Relaxed structures: amorphous SiO2/HfO2 with an oxide layer of 75% Al and 25% Yb

Each slab has the added oxide between SiO2 below and HfO2 above. Learned potentials melted, quenched and relaxed it. DFT then relaxed only its middle, for up to 12 steps.

A slab (Al6Hf24O108Si24Yb2), relaxed in r2SCAN:
164
Lattice="10.5 0 0 0 10.5 0 0 0 29" pbc="T T F"
O 0.8 4.905 5.415
O 2.121 7.28 5.399
O 3.674 9.359 5.705
O 4.831 1.484 5.809
O 0.813 2.128 5.761
O 10.127 7.461 5.77
O 3.021 3.514 5.876
Si 0.868 6.426 5.983
O 6.137 9.443 6.04
Si 1.425 3.586 6.164
O 0.05 10.174 6.173
Si 4.831 10.38 6.283
Si 3.241 7.932 6.371
O 5.405 4.219 6.549
Si 4.372 2.923 6.565
O 4.287 6.705 6.556
Si 9.913 8.779 6.724
O 6.742 6.724 6.792
Si 0.687 0.964 6.911
Si 6.857 8.357 7.036
O 8.355 8.876 6.954
Si 5.452 5.758 7.162
O 1.055 6.288 7.602
O 2.126 0.716 7.653
O 1.073 3.748 7.739
O 2.691 8.242 7.889
O 4.603 10.493 7.875
O 10.264 1.556 8.134
O 4.023 2.496 8.108
O 0.096 8.623 8.186
Si 3.498 0.993 8.506
Si 1.317 7.613 8.492
O 6.269 8.581 8.522
O 5.309 5.519 8.769
Si 0.381 2.865 8.893
O 9.637 3.51 9.774
O 1.591 2.678 9.922
O 3.644 0.742 10.091
O 1.326 7.273 10.053
Si 6.341 8.528 10.133
Si 5.564 5.634 10.381
O 6.536 6.972 10.597
O 7.52 9.572 10.583
O 8.94 1.321 10.941
O 4.087 6.155 10.868
O 5.036 9.132 10.893
Si 9.295 2.879 11.245
O 5.992 4.295 11.181
O 2.458 9.302 11.263
Si 3.822 10.124 11.259
Si 1.658 3.077 11.474
Si 1.486 8.054 11.461
Si 7.881 0.28 11.583
O 2.352 4.452 11.857
O 0.079 8.687 11.931
O 2.377 1.815 12.082
O 0.16 3.106 12.104
Si 3.203 5.787 12.142
O 6.679 1.15 12.253
O 8.189 3.471 12.287
Al 6.299 2.987 12.458
O 2.151 6.978 12.486
O 4.058 0.202 12.816
O 8.517 10.054 12.926
O 4.67 2.747 13.071
Si 3.495 1.719 13.217
Si 10.111 9.603 13.191
O 0.34 0.519 13.34
O 4.263 5.555 13.348
Al 8.378 3.932 14.058
O 7.939 5.649 14.094
O 6.93 2.954 14.407
Al 0.588 1.725 14.515
O 2.46 2.216 14.499
O 7.108 8.321 14.535
O 10.255 8.701 14.49
Yb 6.659 10.411 14.451
O 9.838 3.087 14.786
Si 4.415 5.367 14.926
Si 7.167 6.769 14.963
O 5.663 6.262 15.411
O 4.749 3.848 15.592
O 2.957 5.493 15.588
O 4.986 0.416 15.701
O 8.043 0.026 16.066
O 0.779 1.023 16.09
Al 6.418 3.338 16.145
Hf 2.706 3.523 16.143
Yb 9.234 8.649 16.175
O 8.007 4.176 16.439
O 7.959 6.893 16.429
Al 9.723 3.619 16.546
O 0.919 4.183 16.644
O 6.39 2.01 17.439
O 2.942 1.957 17.511
Hf 4.62 0.556 17.55
O 0.1 7.448 17.564
O 9.519 2.215 17.666
Hf 1.153 0.582 17.898
O 5.953 4.466 17.852
O 2.859 9.896 17.906
O 9.835 9.951 17.947
Hf 8.056 0.627 18.008
O 3.101 4.447 18.001
Hf 7.691 5.678 18.049
O 6.288 9.943 18.078
O 9.691 4.87 18.173
Hf 1.21 5.853 18.237
Al 4.522 5.581 18.504
O 3.161 6.825 18.451
O 5.858 6.783 18.664
O 8.255 7.329 19.145
O 1.05 2.011 19.339
O 4.597 1.878 19.434
Hf 2.867 3.025 19.427
Hf 6.255 3.061 19.412
Hf 9.74 3.243 19.431
Hf 9.966 8.396 19.383
Hf 2.741 8.51 19.446
Hf 6.47 8.512 19.468
O 7.975 1.979 19.603
O 1.127 4.461 19.837
O 7.888 4.489 19.845
O 1.042 7.164 19.82
O 1.095 9.747 19.842
O 4.563 9.276 19.925
O 8.133 9.745 19.875
O 4.567 4.487 19.966
O 2.815 3.269 21.529
O 6.313 3.271 21.531
O 9.814 3.266 21.533
O 2.815 8.518 21.545
O 6.313 8.519 21.545
O 9.814 8.515 21.543
O 2.815 0.544 21.732
O 6.318 0.544 21.734
O 9.815 0.538 21.737
O 2.814 5.796 21.729
O 6.32 5.796 21.734
O 9.817 5.794 21.73
Hf 1.065 4.681 22.015
Hf 4.566 4.684 22.015
Hf 8.067 4.681 22.018
Hf 1.067 9.929 22.028
Hf 4.565 9.931 22.028
Hf 8.064 9.929 22.03
Hf 2.817 2.02 23.114
Hf 6.316 2.019 23.115
Hf 9.816 2.015 23.116
Hf 2.816 7.262 23.124
Hf 6.317 7.264 23.126
Hf 9.817 7.262 23.124
O 1.066 0.871 23.546
O 4.566 0.873 23.545
O 8.066 0.87 23.55
O 1.068 3.31 23.485
O 4.562 3.312 23.485
O 8.062 3.308 23.487
O 1.065 6.115 23.545
O 4.566 6.117 23.544
O 8.071 6.115 23.548
O 1.066 8.557 23.5
O 4.564 8.557 23.5
O 8.061 8.556 23.501

A slab (Al6Hf24O108Si24Yb2), relaxed in r2SCAN:
164
Lattice="10.5 0 0 0 10.5 0 0 0 29" pbc="T T F"
O 8.537 1.519 5.441
O 7.318 6.586 5.543
O 7.627 9.33 5.477
O 8.149 4.062 5.715
O 9.685 7.836 5.673
O 0.241 3.421 5.783
O 1.026 5.926 5.947
Si 9.214 2.897 6.1
O 5.529 4.662 6.088
Si 8.112 7.9 6.107
Si 7.677 0.293 6.171
O 2.837 4.144 6.335
Si 7.079 5.138 6.277
Si 0.442 7.311 6.525
O 6.146 0.677 6.605
Si 1.261 4.443 6.585
O 1.574 8.473 6.791
Si 4.309 4.074 7.013
O 4.557 2.524 7.325
O 8.451 0.153 7.589
O 9.367 2.627 7.698
O 7.882 7.853 7.728
Si 5.653 1.527 7.924
O 7.405 5.312 7.869
O 10.353 6.924 7.976
O 3.285 7.091 8.089
O 0.984 4.418 8.204
Si 2.449 8.462 8.175
O 4.376 4.827 8.448
Si 8.473 1.536 8.458
O 7.002 2.208 8.527
O 3.362 9.729 8.523
Si 7.291 6.694 8.717
O 5.745 7.101 8.865
Si 4.351 6.326 9.024
O 4.944 0.991 9.249
Si 9.86 6.4 9.514
O 1.486 8.661 9.482
Si 0.717 3.952 9.723
O 8.857 1.018 9.899
O 9.827 4.79 9.87
O 8.301 6.742 9.931
Si 4.166 10.268 9.886
O 0.559 2.356 9.979
O 3.879 6.386 10.572
O 0.165 7.008 10.737
Si 10.147 1.311 10.797
O 1.813 4.419 10.786
Si 1.622 9.459 10.901
O 5.356 9.673 10.876
O 2.931 10.43 10.912
O 0.373 10.442 11.133
O 5.979 5.662 11.894
O 9.471 1.962 12.105
Si 4.433 6.134 12.056
O 1.705 8.401 12.122
Si 0.456 7.356 12.288
Si 6.168 9.923 12.271
O 6.905 0.921 12.443
O 7.524 3.581 12.495
Al 1.91 4.596 12.488
O 7.235 8.793 12.504
Si 8.02 2.046 12.819
O 3.667 4.873 12.835
Si 6.931 4.995 13.006
O 0.833 5.928 13.022
O 4.173 7.415 12.966
O 9.789 8.051 13.062
O 8.131 5.982 13.473
O 4.989 9.775 13.541
O 1.281 3.486 13.635
Al 8.182 7.875 13.639
O 4.556 2.256 13.872
Yb 9.89 4.458 14.165
O 8.584 2.241 14.343
Al 4.452 3.923 14.254
Si 4.746 8.209 14.271
O 6.03 4.742 14.369
O 6.161 7.471 14.571
Al 4.997 0.791 14.739
O 0.522 0.951 14.914
O 6.517 0.292 15.329
Yb 2.137 2.268 15.299
Si 9.745 1.716 15.429
O 8.345 8.287 15.367
O 3.897 8.182 15.608
O 3.508 4.099 15.682
O 8.491 4.857 15.803
O 3.669 0.823 15.862
O 10.34 3.228 15.874
Hf 6.943 6.125 15.881
Al 7.773 9.871 16.004
O 8.873 0.796 16.461
O 5.498 5.7 17.234
O 2.369 2.538 17.482
O 7.616 9.204 17.607
O 2.466 9.644 17.601
O 5.037 2.562 17.736
Hf 3.78 4.294 17.698
Hf 9.338 4.387 17.695
O 2.858 6.136 17.657
O 10.432 6.157 17.704
O 7.863 6.367 17.657
Hf 3.671 8.048 17.691
O 4.999 9.653 17.794
Hf 3.762 0.82 17.897
O 10.133 9.648 17.982
O 9.969 2.474 18.118
Hf 9.121 7.877 18.226
Al 9.294 0.789 18.293
O 7.648 4.063 18.729
O 7.635 0.926 18.989
Hf 1.188 2.587 19.228
Hf 6.371 2.552 19.214
Hf 1.385 6.089 19.187
Hf 6.452 6.086 19.159
Hf 1.247 9.616 19.235
Hf 6.443 9.576 19.173
O 2.426 4.277 19.285
O 2.384 0.884 19.425
O 5.142 7.663 19.367
O 2.403 7.893 19.362
O 5.196 4.414 19.611
O 10.423 4.431 19.614
O 5.155 0.828 19.671
O 7.689 7.826 19.654
O 10.448 7.788 19.729
O 10.394 0.791 19.764
O 1.07 2.575 21.32
O 6.317 2.579 21.299
O 1.068 6.079 21.322
O 6.315 6.084 21.301
O 1.069 9.581 21.321
O 6.315 9.59 21.297
O 3.788 2.582 21.503
O 9.042 2.576 21.507
O 3.786 6.083 21.499
O 9.043 6.08 21.51
O 3.786 9.583 21.501
O 9.042 9.579 21.505
Hf 4.905 0.833 21.782
Hf 10.16 0.828 21.802
Hf 4.904 4.333 21.782
Hf 10.157 4.328 21.804
Hf 4.903 7.834 21.78
Hf 10.158 7.831 21.804
Hf 2.324 2.579 22.901
Hf 7.565 2.578 22.888
Hf 2.324 6.08 22.902
Hf 7.565 6.081 22.889
Hf 2.324 9.581 22.902
Hf 7.565 9.581 22.886
O 1.029 0.832 23.279
O 3.473 0.829 23.319
O 6.273 0.837 23.258
O 8.715 0.827 23.32
O 1.027 4.33 23.279
O 3.471 4.332 23.317
O 6.272 4.335 23.256
O 8.711 4.327 23.32
O 1.028 7.832 23.279
O 3.473 7.83 23.318
O 6.273 7.84 23.251
O 8.713 7.831 23.322

A slab (Al6Hf24O108Si24Yb2), relaxed in r2SCAN:
164
Lattice="10.5 0 0 0 10.5 0 0 0 29" pbc="T T F"
O 0.289 7.352 5.437
O 8.168 8.371 5.436
O 7.539 0.433 5.596
O 8.546 5.795 5.645
O 2.95 8.216 5.642
O 5.524 9.154 5.567
O 7.878 3.098 5.971
Si 9.219 7.242 5.97
Si 7.068 9.426 6.037
O 3.415 0.221 6.298
O 10.325 4.081 6.342
Si 4.06 9.236 6.297
O 9.895 1.526 6.364
Si 1.636 7.568 6.363
Si 8.265 1.59 6.473
O 1.94 2.366 6.491
Si 8.732 4.411 6.464
Si 0.412 2.685 6.907
O 2.099 6.208 7.136
Si 2.875 1.327 7.341
O 9.375 7.399 7.587
O 1.203 8.597 7.553
O 7.112 9.356 7.669
O 4.313 8.902 7.848
O 4.19 2.051 7.987
O 8.316 4.594 8.008
O 7.849 1.303 8.051
O 9.588 9.929 8.301
Si 10.303 8.498 8.351
O 1.874 0.763 8.531
O 0.317 2.795 8.536
O 5.764 4.244 8.537
O 3.12 4.274 8.561
Si 2.657 5.803 8.611
Si 8.041 10.284 8.637
Si 4.426 3.384 8.89
O 3.954 6.67 9.067
Si 7.223 4.65 9.171
Si 4.297 8.233 9.335
Si 1.038 1.756 9.546
O 1.431 5.965 9.633
O 7.52 6.174 9.699
O 9.949 7.926 9.839
O 5.671 8.446 10.127
O 7.604 10.148 10.176
O 4.661 3.022 10.419
O 7.534 3.634 10.399
O 3.1 8.703 10.387
O 2.033 2.6 10.508
Si 8.748 6.943 10.458
O 10.471 1.072 10.567
O 9.716 5.812 11.12
Si 0.821 5.947 11.119
Si 6.83 9.039 11.128
O 7.947 7.898 11.474
Si 4.64 2.451 11.916
O 1.287 7.308 11.881
Si 2.663 8.161 11.857
O 4.213 0.944 12.048
Si 1.952 3.224 12.008
Si 7.552 3.331 11.98
O 1.451 4.745 11.966
Si 10.122 1.39 12.138
O 8.748 2.258 12.303
O 6.128 2.756 12.515
O 6.273 9.562 12.511
O 3.863 7.329 12.564
O 3.425 3.281 12.693
O 0.836 2.317 12.761
O 7.767 4.757 12.764
O 2.348 9.43 12.872
O 10.131 0.051 13.017
Yb 4.505 9.988 13.431
Al 0.828 9.606 13.803
O 10.05 5.448 14.026
Si 8.492 5.102 14.159
Al 4.035 6.718 14.206
O 0.599 8.091 14.626
Al 0.796 6.358 14.75
O 2.5 5.985 14.819
O 4.421 8.317 14.922
O 8.311 3.769 15.063
O 7.817 6.363 15.063
O 5.04 5.661 15.243
O 4.021 0.411 15.465
O 1.148 10.219 15.494
O 0.886 2.399 15.634
O 8.542 0.65 15.8
Hf 9.422 2.366 15.817
Hf 2.293 1.167 16.198
Al 6.368 5.941 16.383
Al 8.901 6.885 16.446
O 0.144 6.651 16.484
Hf 1.101 8.527 16.747
Hf 4.433 9.128 16.702
Yb 3.392 5.608 16.826
O 2.828 7.643 16.968
O 5.837 7.55 17.093
Al 7.955 10.159 17.064
O 8.719 8.487 17.2
O 7.968 5.718 17.379
O 6.165 10.316 17.43
O 2.631 10.025 17.465
O 9.122 2.909 17.666
O 1.96 4.526 17.795
O 5.423 5.169 17.855
O 1.959 1.745 18.164
O 8.876 0.111 18.518
O 0.605 9.069 18.728
O 4.465 8.844 18.889
Hf 8.782 5.013 19.073
Hf 5.652 7.254 19.108
Hf 1.964 0.045 19.312
Hf 1.824 3.405 19.293
O 9.74 6.76 19.313
Hf 8.95 1.973 19.397
Hf 9.125 8.629 19.371
Hf 5.698 10.363 19.425
O 7.417 3.573 19.543
O 3.804 3.406 19.608
O 7.068 8.786 19.589
O 10.34 3.838 19.688
Hf 5.479 4.301 19.726
O 3.818 0.626 19.944
O 4.212 6.115 19.916
O 0.326 1.095 19.978
O 7.153 1.101 19.998
O 7.109 6.055 19.958
O 2.012 2.484 21.539
O 5.509 2.481 21.537
O 9.012 2.479 21.537
O 2.005 7.732 21.533
O 5.511 7.729 21.535
O 9.014 7.729 21.535
O 2.01 5.206 21.728
O 5.512 5.204 21.729
O 9.011 5.201 21.724
O 2.012 10.458 21.73
O 5.511 10.454 21.727
O 9.011 10.453 21.726
Hf 0.262 1.074 22.02
Hf 3.762 1.074 22.021
Hf 7.262 1.071 22.02
Hf 0.26 6.323 22.017
Hf 3.761 6.321 22.017
Hf 7.263 6.321 22.017
Hf 2.01 3.738 23.122
Hf 5.511 3.736 23.12
Hf 9.011 3.737 23.119
Hf 2.009 8.986 23.117
Hf 5.51 8.986 23.117
Hf 9.011 8.986 23.118
O 0.261 2.446 23.493
O 3.762 2.447 23.494
O 7.26 2.445 23.489
O 0.259 4.888 23.546
O 3.76 4.888 23.547
O 7.262 4.887 23.547
O 0.26 7.695 23.491
O 3.757 7.696 23.484
O 7.263 7.695 23.487
O 0.26 10.137 23.547
O 3.761 10.136 23.547
O 7.26 10.136 23.546

A slab (Al6Hf24O108Si24Yb2), relaxed in r2SCAN:
164
Lattice="10.5 0 0 0 10.5 0 0 0 29" pbc="T T F"
O 8.62 4.161 5.437
O 5.714 4.137 5.63
O 0.747 5.16 5.595
O 2.702 7.331 5.723
O 5.277 7.773 5.909
O 7.341 6.293 6.046
O 3.892 2.138 6.057
Si 7.195 4.681 6.108
O 3.81 9.864 6.234
Si 10.064 4.243 6.257
O 3.202 4.806 6.346
Si 2.022 5.938 6.312
Si 4.367 3.67 6.48
Si 3.845 8.242 6.477
O 0.061 2.708 6.606
O 7.486 8.92 6.695
Si 6.628 7.547 6.763
O 9.301 0.423 6.876
Si 3.911 0.792 7.015
Si 8.727 9.537 7.527
O 7.202 4.192 7.645
O 9.757 8.275 7.609
Si 9.943 1.676 7.73
O 9.688 4.899 7.708
O 1.394 6.51 7.695
O 2.667 0.768 8.026
O 5.21 1.019 8.011
O 4.679 3.568 8.069
O 3.847 7.892 8.081
O 6.277 7.185 8.33
Si 0.535 7.675 8.415
Si 8.517 4.153 8.565
O 8.979 2.593 8.682
O 1.433 8.998 8.659
O 0.371 0.977 8.862
Si 5.148 2.332 8.998
O 8.257 10.079 8.977
Si 1.675 0.043 9.063
Si 4.896 7.31 9.188
O 10.238 7.1 9.696
O 6.519 2.657 9.811
O 8.816 4.826 10.004
O 4.79 5.996 10.139
O 4.102 2.042 10.247
O 4.584 8.493 10.294
O 2.451 10.417 10.467
O 6.325 0.102 10.639
Si 7.926 10.213 10.558
Si 9.893 5.872 10.679
Si 6.761 1.632 11.076
O 2.101 7.985 11.105
Si 3.283 9.126 11.071
O 8.335 1.228 11.203
O 0.962 5.561 11.22
O 8.372 9.09 11.627
O 4.097 4.097 11.712
Si 4.573 5.606 11.705
Si 4.264 2.528 11.792
O 9.083 6.215 12.008
Si 1.818 6.713 12.051
O 5.789 2.129 12.281
O 3.337 6.295 12.487
O 3.764 9.586 12.513
O 5.879 5.745 12.666
O 3.223 2.113 12.98
Si 8.568 9.284 13.264
O 1.027 7.066 13.416
O 9.857 10.286 13.389
O 0.525 4.374 13.82
Hf 9.808 6.172 13.799
O 7.317 10.037 13.939
Yb 3.288 0.157 14.125
O 8.9 7.931 14.08
Si 6.28 5.258 14.159
Hf 1.917 3.238 14.308
O 7.854 4.858 14.275
O 1.129 1.445 14.437
Si 0.237 0.116 14.674
O 5.493 3.928 14.681
O 1.487 9.501 14.701
O 5.897 6.444 15.242
O 4.91 9.384 15.167
Al 6.506 10.184 15.424
Al 4.71 7.71 15.572
Al 8.648 4.211 15.715
O 2.998 7.225 15.719
O 3.388 1.626 15.831
O 2.946 4.219 15.758
O 9.683 5.634 15.825
O 6.065 1.365 16.049
Al 1.618 8.313 15.965
O 9.969 0.12 16.084
O 9.52 2.829 16.086
Hf 4.682 3.077 16.205
O 7.315 9.689 17.027
Al 9.772 1.498 17.13
O 0.835 7.245 17.131
O 7.722 4.533 17.275
O 4.863 7.431 17.33
O 1.696 9.487 17.278
Hf 2.885 5.896 17.359
O 4.683 4.745 17.566
O 8.13 7.092 17.596
Yb 2.714 0.747 17.719
O 1.2 4.847 17.69
Hf 9.892 5.982 17.764
Hf 6.371 6.172 17.833
O 4.634 10.271 17.889
Hf 6.428 0.738 17.976
O 0.74 1.829 18.105
O 8.349 1.673 18.265
O 3.244 2.602 18.623
O 5.883 2.612 18.581
O 2.837 7.392 18.842
Hf 1.397 3.445 19.035
Hf 7.87 3.457 18.993
Hf 1.062 8.598 18.987
Hf 4.504 8.638 19.021
Hf 8.164 8.639 18.963
Al 4.557 3.751 19.217
O 9.727 4.423 19.285
O 9.929 7.339 19.283
O 6.322 7.539 19.303
O 9.845 9.843 19.372
O 3.006 4.809 19.523
O 6.337 4.838 19.503
O 2.754 9.909 19.568
O 6.578 10.026 19.569
O 1.115 3.537 21.113
O 4.613 3.542 21.111
O 8.121 3.537 21.113
O 1.118 8.786 21.121
O 4.617 8.791 21.118
O 8.126 8.786 21.122
O 1.113 0.814 21.316
O 4.615 0.816 21.31
O 8.118 0.813 21.315
O 1.116 6.065 21.314
O 4.618 6.069 21.306
O 8.118 6.066 21.31
Hf 2.867 4.954 21.594
Hf 6.366 4.955 21.594
Hf 9.867 4.952 21.599
Hf 2.864 10.203 21.603
Hf 6.365 10.204 21.602
Hf 9.867 10.2 21.607
Hf 1.114 2.292 22.701
Hf 4.614 2.292 22.695
Hf 8.116 2.289 22.699
Hf 1.117 7.537 22.705
Hf 4.619 7.539 22.701
Hf 8.12 7.536 22.704
O 2.865 1.146 23.125
O 6.363 1.146 23.123
O 9.864 1.144 23.129
O 2.864 3.587 23.069
O 6.363 3.586 23.065
O 9.865 3.585 23.074
O 2.871 6.392 23.122
O 6.367 6.392 23.122
O 9.866 6.391 23.127
O 2.866 8.835 23.077
O 6.368 8.834 23.074
O 9.87 8.833 23.084

A slab (Al6Hf24O108Si24Yb2), relaxed in r2SCAN:
164
Lattice="10.5 0 0 0 10.5 0 0 0 29" pbc="T T F"
O 6.755 5.609 5.499
O 3.919 6.022 5.489
O 9.316 6.219 5.506
O 10.026 8.776 5.505
O 8.464 3.611 5.673
O 1.366 6.71 5.672
O 8.96 0.891 5.888
Si 8.218 5.173 6.072
Si 10.4 7.28 6.073
O 2.693 2.35 6.186
O 5.055 3.831 6.24
Si 5.292 5.45 6.172
O 0.951 0.298 6.353
Si 9.948 10.167 6.356
Si 2.692 6.386 6.523
Si 8.991 2.382 6.592
O 4.995 1.237 6.88
Si 4.161 2.634 6.858
O 0.071 2.704 6.865
Si 1.38 1.749 6.951
O 3.12 7.67 7.417
O 5.401 6.365 7.539
O 5.299 9.043 7.492
O 2.547 5.173 7.616
O 8.339 5.241 7.691
O 10.437 7.407 7.704
O 8.08 2.36 7.946
O 9.418 9.768 7.854
Si 5.199 0.071 8.006
Si 4.609 7.704 8.074
O 3.86 3.095 8.38
O 1.715 1.569 8.515
O 6.625 0.3 8.714
Si 9.597 8.398 8.704
Si 3.162 4.442 8.944
O 3.906 0.121 8.985
O 8.208 7.57 8.973
Si 8.342 5.941 9.132
Si 7.354 1.656 9.231
O 6.234 2.852 9.595
Si 2.69 0.991 9.707
O 4.518 4.979 9.701
O 4.701 7.573 9.654
Si 5.933 4.361 9.762
O 10.496 8.746 9.933
O 7.013 5.449 9.959
O 2.092 4.58 10.102
O 9.513 5.385 10.101
O 1.701 0.053 10.526
O 2.406 8.077 10.528
O 8.043 1.419 10.634
O 3.159 2.021 10.856
Si 1.248 9.09 10.879
Si 3.878 7.671 11.07
O 9.214 7.383 11.589
Si 2.29 5.124 11.662
Si 9.765 5.845 11.673
O 3.509 6.215 11.752
O 0.85 5.79 11.985
O 4.664 8.713 11.958
O 8.79 9.908 11.981
Si 8.344 0.975 12.212
O 0.704 8.962 12.399
Si 2.856 2.226 12.515
Si 9.615 8.651 12.505
O 2.596 3.858 12.577
O 9.403 2.037 12.743
O 8.902 5.273 12.893
O 1.568 1.481 13.118
O 7.069 0.735 13.233
O 4.24 1.845 13.238
Yb 5.775 9.343 13.591
O 6.635 7.011 13.712
Al 8.316 6.48 14.025
O 9.256 8.077 13.978
Al 0.068 1.678 14.055
O 4.686 5.07 14.343
O 4.395 7.808 14.545
Si 5.361 6.497 14.625
O 9.354 0.475 14.75
Al 4.609 1.583 14.932
O 4.389 10.316 15.045
Al 7.608 0.876 15.084
O 6.292 2.04 15.499
O 0.591 2.537 15.495
O 7.119 9.683 15.499
O 8.531 6.256 15.706
O 3.528 2.701 15.774
Al 4.179 4.343 15.846
Al 4.008 8.824 15.914
Yb 9.238 9.089 15.898
O 5.746 6.395 16.185
O 2.714 4.932 16.651
O 2.572 8.264 16.784
Hf 1.749 2.966 16.949
O 10.348 0.063 17.196
O 7.927 0.951 17.186
O 5.301 4.132 17.247
Hf 7.372 6.087 17.24
O 0.139 7.913 17.347
O 5.125 8.643 17.251
O 7.995 4.171 17.381
O 7.939 8.104 17.49
O 2.35 1.013 17.557
O 0.413 4.559 17.567
O 5.343 0.921 17.742
Hf 6.701 2.594 17.668
Hf 1.465 6.287 17.67
Hf 1.531 9.703 17.831
Hf 6.739 9.809 17.773
O 3.03 3.073 18.802
O 3.119 6.33 18.839
Hf 9.452 0.9 18.867
Hf 9.428 4.186 18.922
Hf 3.874 1.199 19
Hf 4.332 4.598 18.972
O 8.533 6.097 18.989
Hf 9.401 7.941 19.03
Hf 4.343 8.016 19.004
O 3.132 9.691 19.146
O 0.269 2.546 19.245
O 8.216 2.517 19.153
O 8.322 9.772 19.205
O 5.641 6.265 19.304
O 5.542 2.821 19.425
O 0.515 6.414 19.429
O 5.749 9.464 19.503
O 0.388 9.633 19.476
O 9.734 0.952 21.049
O 4.484 0.946 21.052
O 4.488 4.447 21.052
O 9.738 4.453 21.051
O 9.741 7.945 21.052
O 4.49 7.952 21.055
O 1.759 0.946 21.245
O 7.009 0.948 21.248
O 1.763 4.447 21.247
O 7.013 4.448 21.246
O 1.768 7.946 21.246
O 7.015 7.945 21.248
Hf 0.645 2.697 21.533
Hf 5.895 2.698 21.536
Hf 0.647 6.198 21.536
Hf 5.899 6.197 21.536
Hf 0.648 9.695 21.532
Hf 5.896 9.696 21.537
Hf 3.23 0.945 22.634
Hf 8.48 0.947 22.634
Hf 3.23 4.444 22.636
Hf 8.482 4.447 22.635
Hf 3.234 7.946 22.637
Hf 8.484 7.946 22.636
O 4.522 2.696 23.004
O 9.772 2.7 23.002
O 4.525 6.194 23.005
O 9.776 6.197 23.008
O 4.525 9.698 23.01
O 9.774 9.699 23
O 2.081 2.695 23.062
O 7.332 2.699 23.063
O 2.084 6.197 23.066
O 7.335 6.197 23.065
O 2.083 9.695 23.061
O 7.334 9.695 23.062

A slab (Al6Hf24O108Si24Yb2), relaxed in r2SCAN:
164
Lattice="10.5 0 0 0 10.5 0 0 0 29" pbc="T T F"
O 10.09 9.16 5.495
O 9.346 1.275 5.579
O 10.116 6.56 5.564
O 9.196 4.045 5.711
O 2.081 8.043 5.804
Si 0.441 7.893 6.076
O 7.469 5.895 6.245
Si 9.2 10.285 6.271
Si 9.087 5.543 6.356
O 4.703 9.292 6.395
O 7.614 9.796 6.367
Si 9.341 2.633 6.5
O 5.853 1.203 6.561
O 4.55 5.86 6.551
Si 3.198 8.731 6.877
Si 6.062 10.117 6.906
O 5.995 3.833 7.022
Si 6.083 5.442 7.018
O 0.166 2.857 7.402
Si 6.465 2.39 7.504
O 8.076 2.392 7.479
O 2.293 9.936 7.471
O 0.282 7.858 7.718
O 10.027 10.475 7.676
O 1.754 5.787 7.819
Si 3.392 6.002 7.753
O 9.614 5.577 7.933
O 3.493 7.612 8.029
Si 1.002 10.329 8.37
O 6.267 6.156 8.461
Si 0.398 6.431 8.528
O 6.15 9.936 8.523
O 3.85 4.76 8.722
Si 0.568 2.601 8.944
O 1.461 1.271 8.952
O 6.029 2.026 9.022
O 1.649 3.647 9.517
Si 6.355 0.549 9.691
O 1.031 9.394 9.688
O 9.808 2.527 9.963
Si 3.095 4.122 10.045
Si 6.265 6.501 10.045
O 0.447 6.8 10.077
O 7.851 0.745 10.287
O 5.36 7.801 10.386
O 4.289 3.144 10.583
O 7.411 3.295 10.693
O 7.752 6.792 10.671
O 5.353 0.01 10.829
Si 0.513 8.325 10.758
Si 8.541 2.112 10.894
O 5.717 5.216 10.855
Si 5.835 3.616 11.033
O 9.466 8.755 11.057
O 2.588 5.031 11.33
Si 5.452 9.016 11.499
Si 8.239 7.967 11.678
O 1.323 8.27 12.107
O 6.997 8.912 12.062
O 8.96 1.891 12.449
O 5.834 3.046 12.543
O 4.392 8.867 12.641
Si 2.095 4.699 12.847
O 0.706 3.928 13.098
O 8.712 7.346 13.151
O 3.494 4.045 13.482
Yb 2.758 8.117 13.545
Si 4.691 2.957 13.637
O 4.007 1.518 13.716
O 5.448 6.366 13.725
O 2.173 5.995 13.848
Al 8.894 1.109 14.019
Al 9.791 3.948 14.231
O 7.946 4.329 14.337
Hf 7.28 6.257 14.331
O 9.723 10.043 14.363
O 7.28 0.673 14.487
Al 9.324 8.294 14.609
O 2.604 9.998 14.625
O 5.343 3.565 14.993
Si 3.569 0.742 15.061
O 9.662 2.385 15.143
O 10.136 5.411 15.109
Hf 4.334 5.514 15.192
O 0.46 8.036 15.287
O 3.21 7.245 15.648
O 7.908 7.718 15.561
Hf 0.864 10.026 15.719
O 4.966 0.391 15.806
Al 6.979 3.826 15.824
Si 6.584 0.605 15.913
Hf 1.327 5.942 15.868
O 2.521 1.577 15.988
O 6.252 5.61 16.045
O 2.87 4.515 16.121
O 6.803 2.127 16.527
O 7.21 10.029 16.993
O 10.306 0.503 17.074
O 8.166 4.069 17.23
O 0.772 4.21 17.283
O 1.833 9.306 17.282
Hf 9.881 2.558 17.425
Yb 6.293 7.795 17.415
Al 3.087 7.873 17.406
O 4.533 8.958 17.473
Hf 2.747 2.9 17.607
O 4.843 3.388 17.807
O 4.313 6.516 17.816
O 1.693 6.702 17.751
Al 6.561 2.512 18.295
O 8.397 1.807 18.538
O 1.041 2.013 18.488
O 3.277 1.134 18.567
O 6.615 6.266 18.828
O 9.729 6.429 18.884
Hf 8.03 10.397 18.931
Hf 1.239 10.48 18.867
Hf 4.857 5.05 18.96
Hf 8.254 5.173 18.977
Hf 0.875 5.346 18.999
Hf 4.591 10.246 18.989
O 6.136 1.025 19.066
O 2.847 4.263 19.3
O 9.88 3.885 19.44
O 6.508 9.031 19.384
O 9.899 9.623 19.381
O 6.574 3.824 19.506
O 2.844 9.179 19.533
O 1.149 5.129 21.082
O 4.664 5.125 21.084
O 8.153 5.131 21.085
O 1.154 10.381 21.085
O 4.665 10.376 21.089
O 8.165 10.38 21.087
O 1.154 2.605 21.276
O 4.657 2.599 21.273
O 8.155 2.604 21.278
O 1.159 7.855 21.271
O 4.662 7.852 21.277
O 8.16 7.854 21.282
Hf 2.906 3.719 21.563
Hf 6.406 3.723 21.568
Hf 9.903 3.723 21.566
Hf 2.91 8.971 21.569
Hf 6.413 8.971 21.571
Hf 9.91 8.975 21.569
Hf 1.155 1.138 22.667
Hf 4.658 1.138 22.668
Hf 8.157 1.138 22.668
Hf 1.156 6.389 22.662
Hf 4.659 6.385 22.666
Hf 8.159 6.385 22.669
O 2.906 5.096 23.028
O 6.408 5.096 23.041
O 9.904 5.097 23.038
O 2.907 10.346 23.036
O 6.414 10.347 23.04
O 9.91 10.347 23.043
O 2.906 2.287 23.093
O 6.403 2.289 23.097
O 9.905 2.289 23.095
O 2.907 7.536 23.094
O 6.407 7.537 23.099
O 9.913 7.538 23.095
